Relaxed surfaces of Au6CuAl2 (P-62m)

Miller indices refer to the conventional cell with roughly a = 7.3 Å, c = 3.1 Å. A slab's termination, or an adsorbate's site, needn't be the most stable one. Unless it was free, the lattice is the bulk crystal's, which may come from another functional.

A (11-21) slab (16 Al, 48 Au and 8 Cu atoms), relaxed in r2SCAN with the first 28 atoms held:
72
Lattice="7.9717 0 0 4.2874 15.3562 0 0 0 23.7397" pbc="T T F"
Au 7.936 0.047 10.084
Au 10.079 7.726 10.084
Au 2.017 4.779 10.185
Au 4.97 7.02 10.185
Au 4.161 12.457 10.185
Au 7.114 14.698 10.185
Au 6.198 2.336 10.48
Au 8.342 10.014 10.48
Cu 4.6 4.442 10.68
Cu 6.744 12.12 10.68
Al 1.842 1.074 11.87
Al 8.586 6.193 11.87
Al 3.986 8.752 11.87
Al 10.729 13.871 11.87
Au 4.564 0.552 12.168
Au 8.356 3.431 12.168
Au 6.708 8.23 12.168
Au 10.5 11.109 12.168
Au 3.336 6.108 12.464
Au 5.479 13.786 12.464
Au 3.245 3.161 12.565
Au 6.198 5.402 12.565
Au 5.389 10.839 12.565
Au 8.342 13.08 12.565
Au 7.426 0.718 12.86
Au 9.57 8.397 12.86
Cu 5.828 2.824 13.06
Cu 7.972 10.502 13.06
Al 7.208 4.431 7.354
Au 5.655 6.445 7.44
Al 9.352 12.109 7.354
Au 7.799 14.123 7.44
Au 1.732 3.906 7.48
Au 3.876 11.584 7.48
Au 6.956 1.859 7.577
Au 9.1 9.537 7.577
Au 1.707 0.933 7.736
Au 3.851 8.611 7.736
Al 4.489 1.083 7.807
Au 4.698 3.754 7.842
Al 6.633 8.761 7.807
Au 6.841 11.432 7.842
Au 8.47 6.756 7.921
Au 10.614 14.434 7.921
Cu 3.203 6.013 8.209
Cu 5.347 13.691 8.209
Al 8.595 2.624 9.467
Al 10.739 10.302 9.467
Au 3.341 2.181 9.845
Au 5.485 9.859 9.845
Au 7.09 5.044 9.896
Au 9.233 12.722 9.896
Au 8.231 5.751 14.521
Au 10.375 13.429 14.521
Al 8.349 3.28 14.759
Al 4.406 6.434 14.757
Al 10.493 10.958 14.759
Al 6.55 14.112 14.757
Al 4.146 2.42 15.001
Al 6.29 10.098 15.001
Au 2.703 4.491 15.216
Cu 2.168 7.185 15.209
Au 4.846 12.169 15.216
Cu 4.312 14.863 15.209
Au 5.78 4.379 15.282
Au 7.923 12.057 15.282
Au 1.845 1.354 15.418
Au 6.599 1.637 15.447
Au 6.489 7.625 15.378
Au 3.989 9.032 15.418
Au 8.743 9.315 15.447
Au 8.633 15.303 15.378
